Relaxed surfaces of Mn2Al3Si2 (Cm)

Miller indices refer to the conventional cell with roughly a = 8.3 Å, b = 3.0 Å, c = 8.3 Å, beta = 115.2°. A slab's termination, or an adsorbate's site, needn't be the most stable one. Unless it was free, the lattice is the bulk crystal's, which may come from another functional.

A (001) slab (24 Al, 16 Mn and 16 Si atoms, net moment 0.7 μB), relaxed in r2SCAN with the first 30 atoms held:
56
Lattice="6.1149 0 0 2.8106 8.1119 0 0 0 29.1536" pbc="T T F"
Al 2.961 0.903 6.374
Al 3.85 7.139 6.394
Al 6.385 6.41 6.646
Al 3.787 4.687 7.047
Al 5.366 0.862 7.117
Al 1.376 2.975 7.08
Mn 3.671 2.551 8.124
Mn 1.408 0.644 8.173
Mn 5.979 4.604 8.19
Mn 8.26 6.646 8.165
Si 4.439 6.451 8.892
Si 3.702 0.264 8.968
Si 5.973 2.363 9.033
Si 2.105 4.382 8.998
Si 2.216 2 9.925
Si 4.447 4.028 9.925
Si 6.678 6.056 9.925
Si 8.91 8.084 9.925
Mn 4.467 1.768 10.781
Mn 6.698 3.796 10.781
Mn 2.814 5.824 10.781
Mn 5.046 7.852 10.781
Al 0.609 1.524 11.843
Al 2.84 3.552 11.843
Al 5.072 5.58 11.843
Al 7.303 7.608 11.843
Al 4.405 1.839 13.327
Al 6.636 3.866 13.327
Al 2.752 5.894 13.327
Al 4.984 7.922 13.327
Al 0.713 1.414 14.593
Al 2.934 3.433 14.605
Al 5.152 5.456 14.597
Al 7.405 7.498 14.603
Mn 7.458 5.171 15.527
Mn 3.008 1.121 15.593
Mn 5.219 3.144 15.575
Mn 3.597 7.213 15.578
Si 5.28 0.899 16.471
Si 1.345 2.919 16.477
Si 3.597 4.945 16.489
Si 5.825 6.962 16.462
Si 8.188 6.607 17.337
Si 1.551 0.603 17.42
Si 3.648 2.552 17.424
Si 5.929 4.575 17.35
Mn 3.837 0.216 18.192
Mn 5.908 2.327 18.226
Mn 2.051 4.38 18.158
Mn 4.377 6.431 18.255
Al 5.984 0.002 19.254
Al 4.227 4.294 19.32
Al 6.663 5.992 19.267
Al 1.67 2.597 19.72
Al 4.192 1.842 19.957
Al 5.09 8.091 19.991

A (001) slab with H added as an adsorbate (24 Al, 1 H, 16 Mn and 16 Si atoms, net moment 0.1 μB), relaxed in r2SCAN with the first 30 atoms held:
57
Lattice="6.1149 0 0 2.8106 8.1119 0 0 0 29.1536" pbc="T T F"
Al 5.085 8.086 6.64
Al 4.2 1.844 6.667
Al 1.673 2.585 6.928
Al 4.227 4.291 7.312
Al 6.658 5.978 7.368
Al 8.793 8.11 7.383
Mn 3.826 0.22 8.446
Mn 5.91 2.319 8.432
Mn 4.372 6.428 8.394
Mn 2.055 4.374 8.481
Si 1.537 0.594 9.237
Si 3.653 2.551 9.221
Si 5.93 4.566 9.299
Si 8.19 6.599 9.3
Si 5.249 0.883 10.155
Si 1.366 2.911 10.155
Si 3.597 4.939 10.155
Si 5.829 6.967 10.155
Mn 3.003 1.112 11.099
Mn 5.234 3.14 11.099
Mn 7.466 5.168 11.099
Mn 3.582 7.196 11.099
Al 0.7 1.405 12.039
Al 2.931 3.433 12.039
Al 5.163 5.461 12.039
Al 7.394 7.489 12.039
Al 4.405 1.839 13.327
Al 6.636 3.866 13.327
Al 2.752 5.894 13.327
Al 4.984 7.922 13.327
Al 0.594 1.523 14.814
Al 2.856 3.538 14.807
Al 5.097 5.577 14.802
Al 7.262 7.625 14.81
Mn 2.82 5.847 15.837
Mn 4.442 1.753 15.898
Mn 6.727 3.806 15.88
Mn 5.014 7.823 15.936
Si 2.205 2.009 16.721
Si 4.467 4.028 16.736
Si 6.677 6.049 16.735
Si 8.883 8.09 16.724
Si 5.945 2.345 17.602
Si 2.132 4.409 17.639
Si 3.694 0.274 17.68
Si 4.408 6.433 17.773
Mn 1.392 0.635 18.521
Mn 3.662 2.565 18.532
Mn 5.998 4.584 18.499
Mn 8.244 6.646 18.47
Al 5.324 0.839 19.547
Al 1.409 2.916 19.454
Al 3.793 4.698 19.625
Al 6.292 6.539 19.885
H 6.371 4.18 20.054
Al 2.944 0.959 20.333
Al 3.773 7.123 20.32

A (001) slab with H added as an adsorbate (24 Al, 1 H, 16 Mn and 16 Si atoms, net moment 0.2 μB), relaxed in r2SCAN with the first 30 atoms held:
57
Lattice="6.1149 0 0 2.8106 8.1119 0 0 0 29.1536" pbc="T T F"
Al 2.961 0.903 6.374
Al 3.85 7.139 6.394
Al 6.385 6.41 6.646
Al 3.787 4.687 7.047
Al 5.366 0.862 7.117
Al 1.376 2.975 7.08
Mn 3.671 2.551 8.124
Mn 1.408 0.644 8.173
Mn 5.979 4.604 8.19
Mn 8.26 6.646 8.165
Si 4.439 6.451 8.892
Si 3.702 0.264 8.968
Si 5.973 2.363 9.033
Si 2.105 4.382 8.998
Si 2.216 2 9.925
Si 4.447 4.028 9.925
Si 6.678 6.056 9.925
Si 8.91 8.084 9.925
Mn 4.467 1.768 10.781
Mn 6.698 3.796 10.781
Mn 2.814 5.824 10.781
Mn 5.046 7.852 10.781
Al 0.609 1.524 11.843
Al 2.84 3.552 11.843
Al 5.072 5.58 11.843
Al 7.303 7.608 11.843
Al 4.405 1.839 13.327
Al 6.636 3.866 13.327
Al 2.752 5.894 13.327
Al 4.984 7.922 13.327
Al 0.718 1.415 14.59
Al 2.929 3.431 14.595
Al 5.16 5.459 14.592
Al 7.403 7.495 14.594
Mn 3.008 1.124 15.619
Mn 5.216 3.144 15.56
Mn 7.464 5.174 15.558
Mn 3.6 7.212 15.573
Si 5.268 0.899 16.459
Si 1.358 2.926 16.477
Si 3.587 4.941 16.477
Si 5.835 6.966 16.462
Si 5.913 4.557 17.322
Si 8.219 6.633 17.323
Si 1.537 0.59 17.405
Si 3.67 2.56 17.424
Mn 3.834 0.229 18.233
Mn 5.922 2.326 18.197
Mn 2.043 4.401 18.203
Mn 4.375 6.415 18.24
Al 6.624 6.05 19.158
Al 6.02 0.026 19.274
Al 4.249 4.274 19.329
Al 1.774 2.436 19.575
H 1.671 4.798 19.759
Al 4.272 1.855 20.031
Al 5.096 8.011 20.063

A (001) slab with N added as an adsorbate (24 Al, 16 Mn, 1 N and 16 Si atoms, net moment 0.8 μB), relaxed in r2SCAN with the first 30 atoms held:
57
Lattice="6.1149 0 0 2.8106 8.1119 0 0 0 29.1536" pbc="T T F"
Al 2.961 0.903 6.374
Al 3.85 7.139 6.394
Al 6.385 6.41 6.646
Al 3.787 4.687 7.047
Al 5.366 0.862 7.117
Al 1.376 2.975 7.08
Mn 3.671 2.551 8.124
Mn 1.408 0.644 8.173
Mn 5.979 4.604 8.19
Mn 8.26 6.646 8.165
Si 4.439 6.451 8.892
Si 3.702 0.264 8.968
Si 5.973 2.363 9.033
Si 2.105 4.382 8.998
Si 2.216 2 9.925
Si 4.447 4.028 9.925
Si 6.678 6.056 9.925
Si 8.91 8.084 9.925
Mn 4.467 1.768 10.781
Mn 6.698 3.796 10.781
Mn 2.814 5.824 10.781
Mn 5.046 7.852 10.781
Al 0.609 1.524 11.843
Al 2.84 3.552 11.843
Al 5.072 5.58 11.843
Al 7.303 7.608 11.843
Al 4.405 1.839 13.327
Al 6.636 3.866 13.327
Al 2.752 5.894 13.327
Al 4.984 7.922 13.327
Al 0.706 1.413 14.597
Al 2.938 3.441 14.629
Al 5.141 5.443 14.603
Al 7.409 7.495 14.607
Mn 3 1.12 15.531
Mn 7.457 5.17 15.523
Mn 5.224 3.141 15.585
Mn 3.597 7.204 15.574
Si 5.28 0.903 16.471
Si 1.331 2.916 16.491
Si 3.614 4.942 16.519
Si 5.817 6.946 16.458
Si 8.189 6.624 17.326
Si 1.532 0.583 17.419
Si 3.643 2.535 17.423
Si 5.939 4.584 17.41
Mn 3.792 0.248 18.103
Mn 5.895 2.302 18.25
Mn 2.068 4.377 18.166
Mn 4.399 6.417 18.272
Al 4.24 4.216 19.321
Al 6.747 6.042 19.347
Al 8.834 8.046 19.338
Al 1.826 2.379 19.553
Al 4.289 1.664 20.06
Al 5.202 7.955 20.108
N 7.126 7.794 20.175

A (001) slab with N added as an adsorbate (24 Al, 16 Mn, 1 N and 16 Si atoms, net moment 3.2 μB), relaxed in r2SCAN with the first 30 atoms held:
57
Lattice="6.1149 0 0 2.8106 8.1119 0 0 0 29.1536" pbc="T T F"
Al 5.085 8.086 6.64
Al 4.2 1.844 6.667
Al 1.673 2.585 6.928
Al 4.227 4.291 7.312
Al 6.658 5.978 7.368
Al 8.793 8.11 7.383
Mn 3.826 0.22 8.446
Mn 5.91 2.319 8.432
Mn 4.372 6.428 8.394
Mn 2.055 4.374 8.481
Si 1.537 0.594 9.237
Si 3.653 2.551 9.221
Si 5.93 4.566 9.299
Si 8.19 6.599 9.3
Si 5.249 0.883 10.155
Si 1.366 2.911 10.155
Si 3.597 4.939 10.155
Si 5.829 6.967 10.155
Mn 3.003 1.112 11.099
Mn 5.234 3.14 11.099
Mn 7.466 5.168 11.099
Mn 3.582 7.196 11.099
Al 0.7 1.405 12.039
Al 2.931 3.433 12.039
Al 5.163 5.461 12.039
Al 7.394 7.489 12.039
Al 4.405 1.839 13.327
Al 6.636 3.866 13.327
Al 2.752 5.894 13.327
Al 4.984 7.922 13.327
Al 0.612 1.5 14.808
Al 2.874 3.529 14.77
Al 5.06 5.593 14.825
Al 7.289 7.62 14.775
Mn 4.466 1.775 15.913
Mn 2.78 5.782 15.896
Mn 5.049 7.83 15.904
Mn 6.703 3.862 15.963
Si 2.22 2.015 16.737
Si 8.874 8.075 16.723
Si 4.346 4.005 16.766
Si 6.705 6.165 16.756
Si 3.698 0.299 17.721
Si 5.906 2.275 17.662
Si 4.371 6.438 17.71
Si 2.155 4.444 17.798
Mn 1.413 0.621 18.421
Mn 5.99 4.584 18.367
Mn 8.245 6.687 18.534
Mn 3.639 2.576 18.586
Al 1.284 2.89 19.617
Al 5.304 0.897 19.69
Al 3.853 4.766 19.677
Al 6.201 6.603 19.83
Al 2.829 1.014 20.425
Al 3.743 7.288 20.389
N 0.911 1.162 20.508
